Relaxed structures from a DFT study of the fcc Cu(111) / 4 atomic planes of rock-salt TaC(001) / fcc Cu(111) junction

They can include metastable forms and reference structures, such as a clean host or a free molecule. Learned potentials proposed many of the starting structures, and made any amorphous part.

The stack (C20Cu90Ta20), relaxed in r2SCAN under constraints:
130
Lattice="4.4068 0 0 -2.2034 11.3033 0 0 0 42" pbc="T T F"
Cu 2.861 0 6.5
Cu 0.658 1.256 6.5
Cu 2.861 2.512 6.5
Cu 0.658 3.768 6.5
Cu 2.861 5.024 6.5
Cu 0.658 6.28 6.5
Cu 2.861 7.536 6.5
Cu 0.658 8.791 6.5
Cu -1.545 10.047 6.5
Cu 1.408 0 8.565
Cu 3.611 1.256 8.565
Cu 1.408 2.512 8.565
Cu 3.611 3.768 8.565
Cu 1.408 5.024 8.565
Cu -0.796 6.28 8.565
Cu 1.408 7.536 8.565
Cu -0.796 8.791 8.565
Cu 1.408 10.047 8.565
Cu 4.338 0.022 10.639
Cu 2.121 1.26 10.636
Cu -0.046 2.508 10.626
Cu 2.179 3.776 10.591
Cu -0.045 5.044 10.621
Cu 2.122 6.294 10.633
Cu -0.068 7.531 10.642
Cu 2.173 8.794 10.601
Cu -0.031 10.061 10.6
Cu 0.754 3.78 12.599
Cu 2.9 5.064 12.643
Cu 0.741 8.794 12.612
Cu -1.466 10.072 12.607
Cu 2.846 0.053 12.728
Cu 2.9 2.496 12.651
Cu 2.849 7.505 12.731
Cu 0.642 1.238 12.832
Cu 0.642 6.321 12.824
Cu -0.697 3.789 14.506
Cu -0.699 8.789 14.54
Cu 1.508 10.096 14.546
Cu 1.499 2.558 14.71
Cu 1.502 5.021 14.704
Cu 1.49 7.67 15.014
Cu -0.712 11.213 15.024
Cu 3.686 1.334 15.113
Cu -0.719 6.249 15.106
C 1.447 3.792 17.105
C 1.448 8.304 17.095
C -0.755 10.589 17.102
C 3.651 1.533 17.17
Ta 1.446 1.551 17.225
Ta 3.646 3.79 17.153
Ta 1.446 6.03 17.217
C -0.756 6.053 17.156
Ta -0.758 8.307 17.171
Ta 1.445 10.591 17.176
C 3.65 3.792 19.328
C 1.446 6.053 19.342
C -0.757 8.317 19.322
C 1.447 10.573 19.331
C 1.446 1.535 19.358
Ta 3.65 1.537 19.396
Ta 1.446 3.794 19.398
Ta -0.757 6.054 19.377
Ta 1.446 8.322 19.373
Ta -0.757 10.566 19.376
Ta 1.445 1.527 21.58
C 3.648 1.531 21.63
C 1.445 3.795 21.611
Ta 3.648 3.794 21.576
C -0.759 6.056 21.625
Ta 1.445 6.054 21.555
Ta -0.759 8.311 21.556
C 1.445 8.314 21.594
C -0.759 10.579 21.622
Ta 1.445 10.586 21.577
Ta 1.445 3.819 23.736
Ta 1.445 8.299 23.727
Ta 3.649 1.542 23.78
C 3.648 3.797 23.798
Ta -0.755 6.06 23.799
C 1.445 6.058 23.847
C -0.76 8.316 23.782
Ta -0.757 10.561 23.777
C 1.443 1.545 23.856
C 1.443 10.563 23.852
Cu 3.611 3.591 25.847
Cu -0.793 8.506 25.839
Cu 1.403 2.169 25.935
Cu 1.401 9.929 25.932
Cu 1.394 7.277 26.236
Cu 1.39 4.814 26.255
Cu 3.591 1.05 26.411
Cu -0.817 6.049 26.447
Cu -0.819 11.047 26.408
Cu 2.252 3.518 28.133
Cu 2.25 8.6 28.117
Cu 0.045 2.334 28.22
Cu 0.046 9.786 28.227
Cu 2.153 1.045 28.341
Cu -0.008 4.776 28.313
Cu -0.006 7.344 28.3
Cu 2.155 11.071 28.346
Cu 2.139 6.06 28.354
Cu 2.962 2.308 30.311
Cu 0.771 3.546 30.32
Cu 2.938 4.796 30.333
Cu 2.94 7.332 30.326
Cu 0.772 8.58 30.316
Cu -1.445 9.817 30.314
Cu 0.721 1.045 30.351
Cu 0.715 6.064 30.363
Cu 0.721 11.082 30.354
Cu 3.689 1.048 32.389
Cu 1.486 2.304 32.389
Cu 3.689 3.56 32.389
Cu 1.486 4.816 32.389
Cu -0.717 6.072 32.389
Cu 1.486 7.328 32.389
Cu -0.717 8.584 32.389
Cu 1.486 9.84 32.389
Cu -0.717 11.096 32.389
Cu 2.236 1.048 34.453
Cu 0.032 2.304 34.453
Cu 2.236 3.56 34.453
Cu 0.032 4.816 34.453
Cu 2.236 6.072 34.453
Cu 0.032 7.328 34.453
Cu 2.236 8.584 34.453
Cu 0.032 9.84 34.453
Cu 2.236 11.096 34.453

The stack (C20Cu90Ta20), relaxed in r2SCAN under constraints:
130
Lattice="4.4068 0 0 -2.2034 11.3033 0 0 0 42" pbc="T T F"
Cu 2.861 0 6.5
Cu 0.658 1.256 6.5
Cu 2.861 2.512 6.5
Cu 0.658 3.768 6.5
Cu 2.861 5.024 6.5
Cu 0.658 6.28 6.5
Cu 2.861 7.536 6.5
Cu 0.658 8.791 6.5
Cu -1.545 10.047 6.5
Cu 1.408 0 8.565
Cu 3.611 1.256 8.565
Cu 1.408 2.512 8.565
Cu 3.611 3.768 8.565
Cu 1.408 5.024 8.565
Cu -0.796 6.28 8.565
Cu 1.408 7.536 8.565
Cu -0.796 8.791 8.565
Cu 1.408 10.047 8.565
Cu 4.33 0.001 10.631
Cu 2.168 1.258 10.611
Cu -0.025 2.527 10.592
Cu 2.148 3.793 10.638
Cu -0.084 5.033 10.642
Cu 2.143 6.27 10.646
Cu -0.027 7.535 10.595
Cu 2.17 8.803 10.604
Cu -0.074 10.065 10.63
Cu 0.718 1.249 12.616
Cu 2.959 2.533 12.603
Cu -1.45 7.536 12.608
Cu 0.725 8.816 12.606
Cu 0.676 3.816 12.688
Cu 0.667 6.251 12.709
Cu -1.571 10.1 12.748
Cu 0.633 11.272 12.772
Cu 2.861 5.04 12.883
Cu 1.509 2.527 14.508
Cu 1.508 7.553 14.517
Cu 3.711 1.245 14.606
Cu -0.692 8.849 14.577
Cu -0.705 3.689 14.862
Cu -0.709 6.416 14.927
Cu 1.492 0.1 15.083
Cu 1.48 5.033 15.116
Cu 1.495 9.976 15.067
C 1.455 0.473 17.137
C 3.657 2.749 17.079
C -0.749 7.244 17.077
C 1.455 9.524 17.127
Ta 3.657 0.487 17.196
Ta 1.451 2.747 17.151
Ta -0.751 4.994 17.229
C 1.454 4.998 17.166
Ta 1.452 7.246 17.155
Ta -0.75 9.514 17.188
C 3.658 0.479 19.336
C 1.454 2.736 19.317
C -0.749 4.998 19.347
C 1.454 7.262 19.319
C -0.749 9.518 19.333
Ta 1.455 0.483 19.373
Ta 3.657 2.732 19.382
Ta 1.454 4.997 19.382
Ta -0.749 7.267 19.378
Ta 1.455 9.514 19.375
C 1.454 0.474 21.619
Ta 3.657 0.468 21.566
Ta 1.454 2.741 21.558
C 3.657 2.738 21.593
Ta -0.75 5.002 21.553
C 1.453 4.999 21.623
C -0.749 7.257 21.602
Ta 1.454 7.254 21.566
Ta -0.749 9.526 21.569
C 1.455 9.522 21.613
Ta 3.655 2.748 23.715
Ta -0.751 7.24 23.737
Ta 1.451 0.49 23.78
C 1.453 2.736 23.775
Ta 1.45 4.99 23.792
C 1.454 7.259 23.794
C -0.749 9.51 23.828
Ta 1.453 9.516 23.762
C 3.657 0.49 23.858
C -0.751 4.989 23.852
Cu 1.476 2.633 25.827
Cu 1.486 7.555 25.846
Cu -0.716 8.983 25.895
Cu 3.692 1.226 25.969
Cu -0.712 3.925 26.151
Cu -0.701 6.381 26.303
Cu 1.503 0.101 26.416
Cu 1.501 5.117 26.438
Cu 1.502 10.101 26.384
Cu 2.849 2.574 28.077
Cu 0.65 1.375 28.229
Cu 2.832 7.651 28.156
Cu 0.631 8.827 28.2
Cu 2.944 0.091 28.337
Cu 0.679 3.813 28.268
Cu 2.953 5.098 28.342
Cu 0.702 6.381 28.322
Cu -1.477 10.116 28.333
Cu 4.371 0.083 30.348
Cu 2.133 1.348 30.302
Cu -0.091 2.585 30.304
Cu 2.144 3.828 30.308
Cu 2.157 6.363 30.331
Cu -0.086 7.619 30.314
Cu 2.124 8.857 30.307
Cu -0.039 10.119 30.339
Cu -0.032 5.094 30.353
Cu 1.399 0.067 32.38
Cu 3.603 1.323 32.38
Cu 1.399 2.579 32.38
Cu 3.603 3.835 32.38
Cu 1.399 5.091 32.38
Cu -0.804 6.347 32.38
Cu 1.399 7.603 32.38
Cu -0.804 8.859 32.38
Cu 1.399 10.115 32.38
Cu 2.853 0.067 34.444
Cu 0.649 1.323 34.444
Cu 2.853 2.579 34.444
Cu 0.649 3.835 34.444
Cu 2.853 5.091 34.444
Cu 0.649 6.347 34.444
Cu 2.853 7.603 34.444
Cu 0.649 8.859 34.444
Cu -1.554 10.115 34.444

The stack (C20Cu90Ta20), relaxed in r2SCAN under constraints:
130
Lattice="4.4068 0 0 -2.2034 11.3033 0 0 0 42" pbc="T T F"
Cu 2.861 0 6.5
Cu 0.658 1.256 6.5
Cu 2.861 2.512 6.5
Cu 0.658 3.768 6.5
Cu 2.861 5.024 6.5
Cu 0.658 6.28 6.5
Cu 2.861 7.536 6.5
Cu 0.658 8.791 6.5
Cu -1.545 10.047 6.5
Cu 1.408 0 8.565
Cu 3.611 1.256 8.565
Cu 1.408 2.512 8.565
Cu 3.611 3.768 8.565
Cu 1.408 5.024 8.565
Cu -0.796 6.28 8.565
Cu 1.408 7.536 8.565
Cu -0.796 8.791 8.565
Cu 1.408 10.047 8.565
Cu 4.356 0.024 10.628
Cu 2.12 1.27 10.638
Cu -0.066 2.506 10.647
Cu 2.174 3.77 10.599
Cu -0.032 5.037 10.601
Cu 2.132 6.301 10.634
Cu -0.081 7.539 10.633
Cu 2.161 8.791 10.619
Cu -0.026 10.06 10.591
Cu 0.745 3.772 12.612
Cu 2.934 5.05 12.605
Cu 0.705 8.782 12.634
Cu -1.451 10.067 12.599
Cu 2.889 0.046 12.662
Cu 2.856 2.484 12.726
Cu 0.635 6.335 12.734
Cu 2.839 7.513 12.804
Cu 0.647 1.29 12.854
Cu -0.7 3.78 14.53
Cu 1.506 10.071 14.508
Cu 1.508 5.084 14.557
Cu -0.703 8.815 14.656
Cu -0.705 11.274 14.768
Cu 1.488 2.656 14.987
Cu -0.713 6.204 15.044
Cu 3.682 1.245 15.115
Cu 1.484 7.632 15.101
C 1.441 3.368 17.082
C -0.762 5.654 17.105
C -0.764 10.17 17.104
Ta 1.439 1.099 17.228
C 3.643 1.119 17.167
Ta 3.641 3.368 17.167
Ta 1.439 5.653 17.179
Ta -0.764 7.925 17.214
C 1.441 7.904 17.158
Ta 1.436 10.169 17.155
C 3.643 3.385 19.319
C 1.439 5.642 19.326
C 1.439 10.163 19.333
C 1.438 1.122 19.353
Ta 3.642 1.125 19.386
Ta 1.439 3.39 19.374
Ta -0.765 5.636 19.364
C -0.765 7.906 19.351
Ta 1.439 7.908 19.39
Ta -0.765 10.161 19.398
Ta 3.64 3.381 21.549
Ta 1.437 1.117 21.565
C 3.64 1.122 21.628
C 1.437 3.383 21.587
C -0.767 5.648 21.62
Ta 1.437 5.655 21.565
Ta -0.767 7.902 21.575
C 1.436 7.903 21.618
C -0.767 10.168 21.624
Ta 1.437 10.168 21.588
Ta 1.437 3.388 23.71
Ta 3.643 1.142 23.795
C 3.639 3.386 23.768
Ta -0.765 5.628 23.791
C -0.769 7.909 23.82
Ta 1.436 7.893 23.761
Ta -0.768 10.179 23.76
C 1.435 10.164 23.824
C 1.436 1.14 23.87
C 1.435 5.629 23.865
Cu 3.612 3.399 25.824
Cu -0.807 8.34 25.879
Cu 1.394 9.764 25.873
Cu 1.393 2.039 26.048
Cu 1.391 4.775 26.025
Cu 3.584 0.888 26.429
Cu -0.825 5.916 26.424
Cu 1.382 7.21 26.364
Cu -0.826 10.903 26.353
Cu 2.217 3.419 28.058
Cu 0.005 2.199 28.241
Cu 0.012 4.634 28.245
Cu 2.243 8.485 28.197
Cu 0.042 9.656 28.2
Cu 2.138 0.917 28.339
Cu 2.142 5.915 28.341
Cu -0.04 7.197 28.332
Cu 2.17 10.938 28.338
Cu 3.641 0.922 30.348
Cu 1.427 2.189 30.322
Cu 3.613 3.421 30.287
Cu 1.427 4.654 30.326
Cu -0.765 5.919 30.349
Cu 1.442 7.203 30.343
Cu -0.773 8.458 30.326
Cu 1.43 9.687 30.328
Cu -0.761 10.942 30.347
Cu 0.685 0.904 32.386
Cu 2.888 2.16 32.386
Cu 0.685 3.416 32.386
Cu 2.888 4.672 32.386
Cu 0.685 5.928 32.386
Cu 2.888 7.184 32.386
Cu 0.685 8.44 32.386
Cu -1.519 9.696 32.386
Cu 0.685 10.951 32.386
Cu 2.138 0.904 34.451
Cu -0.065 2.16 34.451
Cu 2.138 3.416 34.451
Cu -0.065 4.672 34.451
Cu 2.138 5.928 34.451
Cu -0.065 7.184 34.451
Cu 2.138 8.44 34.451
Cu -0.065 9.696 34.451
Cu 2.138 10.951 34.451

The stack (C20Cu89Ta20), relaxed in r2SCAN under constraints:
129
Lattice="4.4068 0 0 -2.2034 11.3033 0 0 0 42" pbc="T T F"
Cu 2.861 0 6.5
Cu 0.658 1.256 6.5
Cu 2.861 2.512 6.5
Cu 0.658 3.768 6.5
Cu 2.861 5.024 6.5
Cu 0.658 6.28 6.5
Cu 2.861 7.536 6.5
Cu 0.658 8.791 6.5
Cu -1.545 10.047 6.5
Cu 1.408 0 8.565
Cu 3.611 1.256 8.565
Cu 1.408 2.512 8.565
Cu 3.611 3.768 8.565
Cu 1.408 5.024 8.565
Cu -0.796 6.28 8.565
Cu 1.408 7.536 8.565
Cu -0.796 8.791 8.565
Cu 1.408 10.047 8.565
Cu 2.152 1.262 10.647
Cu -0.064 2.519 10.646
Cu 2.13 3.755 10.635
Cu -0.056 5.004 10.612
Cu 2.189 6.272 10.576
Cu -0.013 7.557 10.573
Cu 2.149 8.826 10.612
Cu -0.077 10.076 10.64
Cu 4.337 0.003 10.655
Cu 0.752 6.263 12.546
Cu -1.448 7.57 12.545
Cu 0.679 1.262 12.678
Cu 2.87 4.962 12.674
Cu 0.672 8.871 12.671
Cu 2.904 0.034 12.781
Cu 2.91 2.496 12.753
Cu 0.663 3.778 12.79
Cu -1.538 10.058 12.81
Cu 1.488 7.546 14.449
Cu -0.716 6.281 14.455
Cu 1.415 0.091 14.739
Cu 1.433 2.46 14.694
Cu 1.461 5.135 14.887
Cu -0.743 8.691 14.874
Cu 3.638 3.75 14.963
Cu 1.427 10.07 14.976
C 1.403 1.233 16.722
Ta 3.607 1.232 16.993
C 3.608 3.49 16.977
C 1.404 5.743 16.968
Ta -0.803 5.769 17.049
C -0.8 8.031 16.964
Ta 1.401 8.012 17.047
C 1.403 10.281 16.995
Ta 1.403 3.519 17.073
Ta -0.801 10.249 17.082
C 3.607 1.233 19.116
Ta 1.403 1.234 19.191
C 1.403 3.494 19.186
Ta 3.607 3.491 19.208
C -0.8 5.76 19.189
Ta 1.403 5.763 19.243
Ta -0.801 8.007 19.245
C 1.403 8.012 19.193
C -0.8 10.277 19.2
Ta 1.403 10.283 19.223
C 1.403 1.235 21.407
Ta 3.606 1.235 21.363
Ta 1.404 3.499 21.386
Ta -0.801 5.748 21.417
Ta 1.402 8.025 21.431
Ta -0.801 10.269 21.403
C 3.606 3.496 21.457
C 1.402 5.752 21.457
C -0.801 8.02 21.474
C 1.402 10.275 21.46
Ta 1.403 1.25 23.542
C 3.606 1.234 23.585
Ta 3.609 3.478 23.63
Ta 1.403 5.731 23.587
C -0.802 5.753 23.646
Ta -0.8 8.013 23.615
Ta 1.404 10.301 23.615
C 1.403 3.482 23.692
C 1.402 8.009 23.689
C -0.801 10.296 23.701
Cu 3.583 1.128 25.649
Cu -0.832 6.045 25.693
Cu 1.366 7.474 25.743
Cu -0.835 11.018 25.784
Cu 1.362 2.416 25.978
Cu 1.357 4.872 26.148
Cu -0.852 8.593 26.233
Cu 3.558 3.605 26.275
Cu 1.354 9.901 26.251
Cu 2.214 1.08 27.904
Cu 2.225 6.16 27.994
Cu 0.021 7.333 28.049
Cu -0.023 2.318 28.108
Cu 2.209 11.185 28.058
Cu 2.108 3.6 28.18
Cu -0.052 4.885 28.156
Cu 2.127 8.623 28.176
Cu -0.088 9.901 28.171
Cu 0.744 1.095 30.139
Cu 2.915 2.338 30.146
Cu 2.933 7.368 30.149
Cu 0.725 11.163 30.133
Cu 0.684 3.605 30.19
Cu 2.901 4.873 30.166
Cu 0.737 6.127 30.152
Cu 0.69 8.631 30.18
Cu -1.515 9.898 30.183
Cu 3.658 1.105 32.216
Cu 1.455 2.361 32.216
Cu 3.658 3.617 32.216
Cu 1.455 4.873 32.216
Cu -0.748 6.129 32.216
Cu 1.455 7.384 32.216
Cu -0.748 8.64 32.216
Cu 1.455 9.896 32.216
Cu -0.748 11.152 32.216
Cu 2.205 1.105 34.281
Cu 0.001 2.361 34.281
Cu 2.205 3.617 34.281
Cu 0.001 4.873 34.281
Cu 2.205 6.129 34.281
Cu 0.001 7.384 34.281
Cu 2.205 8.64 34.281
Cu 0.001 9.896 34.281
Cu 2.205 11.152 34.281

The stack (C20Cu88Ta20), relaxed in r2SCAN under constraints:
128
Lattice="4.4068 0 0 -2.2034 11.3033 0 0 0 42" pbc="T T F"
Cu 2.861 0 6.5
Cu 0.658 1.256 6.5
Cu 2.861 2.512 6.5
Cu 0.658 3.768 6.5
Cu 2.861 5.024 6.5
Cu 0.658 6.28 6.5
Cu 2.861 7.536 6.5
Cu 0.658 8.791 6.5
Cu -1.545 10.047 6.5
Cu 1.408 0 8.565
Cu 3.611 1.256 8.565
Cu 1.408 2.512 8.565
Cu 3.611 3.768 8.565
Cu 1.408 5.024 8.565
Cu -0.796 6.28 8.565
Cu 1.408 7.536 8.565
Cu -0.796 8.791 8.565
Cu 1.408 10.047 8.565
Cu 4.34 0.023 10.627
Cu -0.066 2.503 10.629
Cu 2.167 3.761 10.616
Cu -0.041 5.039 10.601
Cu 2.15 6.284 10.616
Cu -0.054 7.547 10.617
Cu 2.162 8.791 10.602
Cu -0.036 10.071 10.616
Cu 2.137 1.264 10.66
Cu 0.686 3.762 12.604
Cu 2.946 5.008 12.646
Cu 0.742 8.826 12.646
Cu -1.518 10.073 12.604
Cu 0.675 6.326 12.696
Cu 2.878 7.507 12.696
Cu 2.898 0.001 12.776
Cu 0.664 1.265 12.77
Cu 2.898 2.529 12.775
Cu 1.455 4.998 14.51
Cu -0.749 8.838 14.509
Cu 1.345 2.637 14.724
Cu -0.859 11.2 14.725
Cu -0.768 6.199 14.846
Cu 1.436 7.639 14.845
Cu 3.562 1.267 14.885
C 1.358 3.53 16.685
C -0.846 10.311 16.687
C 3.56 1.269 16.868
Ta 3.561 3.554 16.888
C -0.84 5.792 16.855
C 1.363 8.049 16.854
Ta 1.358 10.287 16.889
Ta 1.358 1.269 16.95
Ta 1.362 5.808 16.959
Ta -0.843 8.033 16.959
C 3.563 3.533 19.007
C 1.36 10.308 19.008
C 1.359 1.269 19.057
Ta 3.562 1.269 19.066
Ta 1.359 3.532 19.072
Ta -0.841 5.785 19.111
C 1.361 5.785 19.079
C -0.843 8.056 19.08
Ta 1.361 8.057 19.111
Ta -0.844 10.309 19.072
Ta 1.36 1.269 21.249
Ta 3.562 3.525 21.249
Ta 1.359 10.317 21.25
C 3.563 1.269 21.319
C 1.359 3.527 21.293
C -0.844 5.792 21.339
Ta 1.361 5.799 21.288
Ta -0.844 8.042 21.289
C 1.36 8.049 21.339
C -0.844 10.315 21.295
Ta 1.362 3.504 23.429
Ta -0.842 10.338 23.431
Ta 3.567 1.27 23.497
C 3.564 3.526 23.472
Ta -0.841 5.771 23.484
Ta 1.362 8.069 23.483
C 1.361 10.314 23.474
C 1.361 1.27 23.551
C 1.361 5.775 23.568
C -0.843 8.065 23.566
Cu 3.543 3.714 25.53
Cu 1.337 10.111 25.532
Cu 1.33 5.142 25.626
Cu -0.872 8.682 25.622
Cu 1.322 0.024 25.948
Cu 1.325 2.487 25.933
Cu 3.523 1.259 26.142
Cu -0.887 6.256 26.112
Cu 1.317 7.568 26.109
Cu 2.184 3.808 27.812
Cu -0.017 10.027 27.823
Cu -0.021 4.991 27.923
Cu 2.183 8.845 27.917
Cu 2.072 1.266 28.048
Cu -0.072 2.55 27.996
Cu 2.085 6.279 28.042
Cu -0.118 7.556 28.039
Cu 2.129 11.286 28.005
Cu 2.873 0.001 30.026
Cu 2.875 2.537 30.02
Cu 0.707 3.784 30.011
Cu 2.896 5.022 30.007
Cu 0.654 6.286 30.049
Cu 2.858 7.553 30.047
Cu 0.694 8.816 30.006
Cu -1.497 10.054 30.013
Cu 0.65 1.269 30.057
Cu 1.421 0.019 32.083
Cu 3.624 1.275 32.083
Cu 1.421 2.531 32.083
Cu 3.624 3.787 32.083
Cu 1.421 5.043 32.083
Cu -0.782 6.299 32.083
Cu 1.421 7.555 32.083
Cu -0.782 8.811 32.083
Cu 1.421 10.067 32.083
Cu 4.374 0.019 34.147
Cu 2.171 1.275 34.147
Cu -0.033 2.531 34.147
Cu 2.171 3.787 34.147
Cu -0.033 5.043 34.147
Cu 2.171 6.299 34.147
Cu -0.033 7.555 34.147
Cu 2.171 8.811 34.147
Cu -0.033 10.067 34.147

The stack (C20Cu88Ta20), relaxed in r2SCAN under constraints:
128
Lattice="4.4068 0 0 -2.2034 11.3033 0 0 0 42" pbc="T T F"
Cu 2.861 0 6.5
Cu 0.658 1.256 6.5
Cu 2.861 2.512 6.5
Cu 0.658 3.768 6.5
Cu 2.861 5.024 6.5
Cu 0.658 6.28 6.5
Cu 2.861 7.536 6.5
Cu 0.658 8.791 6.5
Cu -1.545 10.047 6.5
Cu 1.408 0 8.565
Cu 3.611 1.256 8.565
Cu 1.408 2.512 8.565
Cu 3.611 3.768 8.565
Cu 1.408 5.024 8.565
Cu -0.796 6.28 8.565
Cu 1.408 7.536 8.565
Cu -0.796 8.791 8.565
Cu 1.408 10.047 8.565
Cu -0.083 2.488 10.631
Cu 2.157 3.74 10.599
Cu 0.01 5.016 10.557
Cu 2.214 6.304 10.556
Cu -0.046 7.581 10.597
Cu 2.119 8.833 10.63
Cu 4.316 0.009 10.68
Cu 2.115 1.264 10.683
Cu -0.088 10.058 10.683
Cu 3.006 4.995 12.501
Cu 0.803 6.333 12.5
Cu 0.687 3.671 12.632
Cu 2.891 7.656 12.632
Cu 2.817 0.011 12.766
Cu 0.641 1.229 12.813
Cu 2.889 2.498 12.84
Cu 0.686 8.828 12.84
Cu -1.563 10.098 12.814
Cu 1.529 4.995 14.359
Cu -0.672 6.337 14.359
Cu 4.156 0.013 14.822
Cu -0.69 3.95 14.843
Cu 1.516 7.383 14.844
Cu 1.441 2.43 14.876
Cu -0.759 8.905 14.877
C 3.775 0.017 16.778
Ta 1.594 0.017 16.908
Ta 3.773 2.239 16.93
C 1.58 2.26 16.859
C -0.633 4.53 16.857
Ta 1.573 4.53 16.917
Ta -0.63 6.808 16.917
C 1.572 6.807 16.857
C -0.623 9.078 16.86
Ta 1.571 9.098 16.93
C 1.579 0.017 19.027
C 3.78 2.28 19.049
C 1.578 9.058 19.048
Ta 3.787 0.017 19.078
Ta 1.575 2.282 19.097
Ta -0.629 4.534 19.097
C 1.575 4.54 19.062
C -0.63 6.798 19.062
Ta 1.573 6.804 19.096
Ta -0.627 9.057 19.098
Ta 1.578 0.019 21.26
C 3.781 0.018 21.335
C 1.576 2.278 21.312
Ta 3.779 2.268 21.269
C -0.628 4.54 21.34
Ta 1.576 4.538 21.303
Ta -0.629 6.801 21.304
C 1.575 6.8 21.341
C -0.627 9.061 21.311
Ta 1.577 9.07 21.267
Ta 1.578 2.253 23.442
Ta -0.627 9.086 23.44
C 1.576 0.017 23.544
Ta 3.783 0.017 23.514
C 3.778 2.278 23.497
Ta -0.626 4.53 23.49
Ta 1.577 6.812 23.494
C 1.576 9.062 23.493
C 1.574 4.529 23.571
C -0.629 6.812 23.576
Cu 3.748 2.49 25.549
Cu 1.544 8.882 25.545
Cu 1.537 3.915 25.635
Cu -0.665 7.461 25.649
Cu -0.675 10.113 25.948
Cu 1.53 1.277 25.969
Cu -0.682 5.034 26.117
Cu 1.523 6.34 26.122
Cu 3.728 0.039 26.155
Cu 2.391 2.591 27.834
Cu 0.185 8.809 27.828
Cu 0.186 3.773 27.93
Cu 2.384 7.624 27.927
Cu 0.128 1.329 28.014
Cu 0.087 6.335 28.049
Cu 2.336 10.065 28.013
Cu 2.277 0.045 28.061
Cu 2.293 5.06 28.053
Cu 3.075 1.317 30.034
Cu 0.909 2.567 30.023
Cu 3.1 3.804 30.02
Cu 0.895 7.598 30.015
Cu -1.294 8.835 30.023
Cu 0.873 10.084 30.035
Cu 0.852 0.049 30.068
Cu 0.858 5.068 30.059
Cu 3.061 6.335 30.058
Cu 3.826 0.058 32.092
Cu 1.622 1.314 32.092
Cu 3.826 2.57 32.092
Cu 1.622 3.825 32.092
Cu -0.581 5.081 32.092
Cu 1.622 6.337 32.092
Cu -0.581 7.593 32.092
Cu 1.622 8.849 32.092
Cu -0.581 10.105 32.092
Cu 2.372 0.058 34.157
Cu 0.169 1.314 34.157
Cu 2.372 2.57 34.157
Cu 0.169 3.825 34.157
Cu 2.372 5.081 34.157
Cu 0.169 6.337 34.157
Cu 2.372 7.593 34.157
Cu 0.169 8.849 34.157
Cu 2.372 10.105 34.157

The stack (C20Cu86Ta20), relaxed in r2SCAN under constraints:
126
Lattice="4.4068 0 0 -2.2034 11.3033 0 0 0 42" pbc="T T F"
Cu 2.861 0 6.5
Cu 0.658 1.256 6.5
Cu 2.861 2.512 6.5
Cu 0.658 3.768 6.5
Cu 2.861 5.024 6.5
Cu 0.658 6.28 6.5
Cu 2.861 7.536 6.5
Cu 0.658 8.791 6.5
Cu -1.545 10.047 6.5
Cu 1.408 0 8.565
Cu 3.611 1.256 8.565
Cu 1.408 2.512 8.565
Cu 3.611 3.768 8.565
Cu 1.408 5.024 8.565
Cu -0.796 6.28 8.565
Cu 1.408 7.536 8.565
Cu -0.796 8.791 8.565
Cu 1.408 10.047 8.565
Cu 4.364 0.015 10.614
Cu 2.156 1.265 10.612
Cu -0.05 2.504 10.63
Cu 2.144 3.773 10.623
Cu -0.05 5.047 10.629
Cu 2.157 6.285 10.61
Cu -0.044 7.537 10.616
Cu 2.148 8.787 10.623
Cu -0.055 10.065 10.622
Cu 2.943 0.016 12.677
Cu 0.756 1.24 12.749
Cu 2.885 2.534 12.681
Cu 0.633 3.774 12.663
Cu 2.883 5.011 12.675
Cu 0.754 6.305 12.746
Cu -1.463 7.529 12.68
Cu 0.648 8.842 12.667
Cu -1.556 10.009 12.663
Cu 1.995 3.779 14.624
Cu 1.577 7.872 14.634
Cu -0.616 10.956 14.635
Cu 3.676 1.354 14.661
Cu -0.732 6.168 14.662
C 1.612 3.762 16.542
C 1.609 8.301 16.533
C -0.594 10.525 16.535
Ta 1.608 1.539 16.628
C 3.826 1.517 16.587
Ta -0.564 3.762 16.633
C -0.582 6.007 16.59
Ta 1.608 5.99 16.629
Ta -0.594 8.289 16.601
Ta 1.611 10.535 16.602
C 1.617 1.501 18.749
C -0.591 8.284 18.721
C 1.612 10.543 18.721
Ta 3.818 1.493 18.785
C -0.584 3.763 18.755
Ta 1.623 3.764 18.802
Ta -0.589 6.027 18.792
C 1.616 6.021 18.751
Ta 1.612 8.278 18.762
Ta -0.592 10.549 18.772
Ta 1.617 1.503 20.98
C 3.82 1.501 21.036
Ta -0.586 3.761 20.987
C 1.618 3.759 21.034
C -0.587 6.024 21.019
Ta 1.617 6.026 20.979
Ta -0.588 8.28 20.962
C 1.615 8.281 21.027
C -0.588 10.543 20.992
Ta 1.615 10.538 20.95
Ta -0.587 10.529 23.118
Ta 3.82 1.481 23.197
C -0.583 3.766 23.231
Ta 1.619 3.755 23.176
Ta -0.585 6.047 23.156
C 1.62 6.023 23.208
Ta 1.616 8.294 23.205
C 1.618 10.542 23.164
C 1.619 1.483 23.275
C -0.585 8.293 23.255
Cu 1.645 10.602 25.214
Cu -0.544 4.246 25.277
Cu 1.656 5.682 25.251
Cu 1.657 0.702 25.384
Cu -0.54 9.279 25.506
Cu -0.532 6.827 25.738
Cu 3.874 1.825 25.827
Cu 1.675 3.132 25.785
Cu 1.672 8.109 25.84
Cu -1.387 10.626 27.457
Cu 3.027 0.527 27.629
Cu 0.794 4.378 27.607
Cu 2.998 5.548 27.569
Cu 0.914 1.812 27.736
Cu 3.094 3.09 27.742
Cu 0.879 6.83 27.728
Cu -1.286 8.113 27.744
Cu 0.84 9.395 27.665
Cu 0.101 0.547 29.696
Cu 2.339 1.811 29.748
Cu 0.131 3.079 29.742
Cu 2.294 4.341 29.714
Cu 0.086 5.582 29.715
Cu 2.33 6.838 29.732
Cu 2.312 9.373 29.707
Cu 0.079 10.614 29.702
Cu 0.138 8.106 29.753
Cu 1.573 0.556 31.779
Cu 3.776 1.812 31.779
Cu 1.573 3.068 31.779
Cu -0.631 4.324 31.779
Cu 1.573 5.58 31.779
Cu -0.631 6.835 31.779
Cu 1.573 8.091 31.779
Cu -0.631 9.347 31.779
Cu 1.573 10.603 31.779
Cu 3.026 0.556 33.843
Cu 0.823 1.812 33.843
Cu 3.026 3.068 33.843
Cu 0.823 4.324 33.843
Cu 3.026 5.58 33.843
Cu 0.823 6.835 33.843
Cu -1.381 8.091 33.843
Cu 0.823 9.347 33.843
Cu -1.381 10.603 33.843
